Relaxed surfaces of Li2AgSn (F-43m)

Miller indices refer to the conventional cell with roughly a = 6.6 Å. A slab's termination, or an adsorbate's site, needn't be the most stable one. Unless it was free, the lattice is the bulk crystal's, which may come from another functional.

A (110) slab (4 Ag, 8 Li and 4 Sn atoms), relaxed in r2SCAN:
16
Lattice="4.6262 0 0 0 6.5425 0 0 0 21.3394" pbc="T T F"
Sn 2.313 4.871 7.051
Li 0 6.348 7.143
Li 2.313 1.724 7.316
Ag 0 3.472 7.498
Sn 0 1.562 9.442
Li 2.313 3.37 9.471
Ag 2.313 6.421 9.454
Li 0 4.949 9.73
Li 2.313 1.678 11.609
Li 0 0.099 11.868
Ag 0 3.15 11.885
Sn 2.313 4.833 11.897
Ag 2.313 0.2 13.841
Li 0 4.995 14.024
Li 2.313 3.076 14.196
Sn 0 1.6 14.288

A (110) slab with Cl added as an adsorbate (8 Ag, 1 Cl, 16 Li and 8 Sn atoms), relaxed in r2SCAN with the first 16 atoms held:
33
Lattice="4.6262 6.5425 0 -4.6262 6.5425 0 0 0 21.3394" pbc="T T F"
Sn -2.313 4.871 5.801
Sn 2.313 4.871 5.801
Li 0 6.348 5.893
Li 0 12.89 5.893
Li -2.313 8.267 6.066
Li 2.313 8.267 6.066
Ag 0 3.472 6.248
Ag 0 10.014 6.248
Sn 0 1.562 8.192
Li -2.313 3.37 8.221
Li 2.313 3.37 8.221
Ag -2.313 6.421 8.204
Ag 2.313 6.421 8.204
Sn 0 8.105 8.192
Li 0 4.949 8.48
Li 0 11.491 8.48
Li -2.313 8.218 10.322
Li 2.314 8.287 10.527
Ag 0.025 3.193 10.62
Sn -2.312 4.818 10.571
Sn 2.313 4.853 10.575
Ag -0.024 9.736 10.62
Li -0.006 6.522 10.713
Li 0.007 13.063 10.713
Ag -2.313 6.838 12.509
Ag 2.313 6.652 12.643
Li -2.313 9.689 12.859
Sn -0.047 1.631 12.97
Sn 0.047 8.175 12.97
Li -0.569 4.694 13.133
Li 0.571 11.236 13.132
Li 2.314 8.956 14.545
Cl -2.312 4.679 14.714

A (110) slab with Cl added as an adsorbate (8 Ag, 1 Cl, 16 Li and 8 Sn atoms), relaxed in r2SCAN with the first 16 atoms held:
33
Lattice="4.6262 6.5425 0 -4.6262 6.5425 0 0 0 21.3394" pbc="T T F"
Sn -2.313 4.871 5.801
Sn 2.313 4.871 5.801
Li 0 6.348 5.893
Li 0 12.89 5.893
Li -2.313 8.267 6.066
Li 2.313 8.267 6.066
Ag 0 3.472 6.248
Ag 0 10.014 6.248
Sn 0 1.562 8.192
Li -2.313 3.37 8.221
Li 2.313 3.37 8.221
Ag -2.313 6.421 8.204
Ag 2.313 6.421 8.204
Sn 0 8.105 8.192
Li 0 4.949 8.48
Li 0 11.491 8.48
Li 0 13.035 10.427
Li -2.322 8.285 10.5
Li 2.322 8.285 10.5
Ag 0 9.733 10.504
Ag 0 3.15 10.61
Sn -2.304 4.829 10.691
Sn 2.304 4.829 10.691
Li 0 6.675 10.728
Ag -2.178 6.763 12.657
Ag 2.178 6.763 12.657
Sn 0 1.327 12.753
Li 0 11.367 12.755
Li 0 4.924 12.868
Sn 0 8.447 13.036
Li -1.958 2.838 14.197
Li 1.958 2.838 14.197
Cl 0 4.009 14.952

A (110) slab (8 Ag, 16 Li and 8 Sn atoms), relaxed in r2SCAN with the first 16 atoms held:
32
Lattice="4.6262 6.5425 0 -4.6262 6.5425 0 0 0 21.3394" pbc="T T F"
Sn -2.313 4.871 5.801
Sn 2.313 4.871 5.801
Li 0 6.348 5.893
Li 0 12.89 5.893
Li -2.313 8.267 6.066
Li 2.313 8.267 6.066
Ag 0 3.472 6.248
Ag 0 10.014 6.248
Sn 0 1.562 8.192
Li -2.313 3.37 8.221
Li 2.313 3.37 8.221
Ag -2.313 6.421 8.204
Ag 2.313 6.421 8.204
Sn 0 8.105 8.192
Li 0 4.949 8.48
Li 0 11.491 8.48
Li -2.313 8.218 10.353
Li 2.314 8.218 10.353
Li 0 0.099 10.617
Ag 0.001 3.149 10.631
Sn -2.312 4.835 10.639
Sn 2.313 4.837 10.64
Li 0.001 6.642 10.617
Ag 0 9.693 10.631
Ag -2.313 6.748 12.585
Ag 2.313 6.747 12.585
Li -0.001 4.996 12.763
Li 0.002 11.538 12.763
Li -2.313 9.616 12.933
Li 2.314 9.613 12.931
Sn -0.001 1.597 13.033
Sn 0.001 8.141 13.033
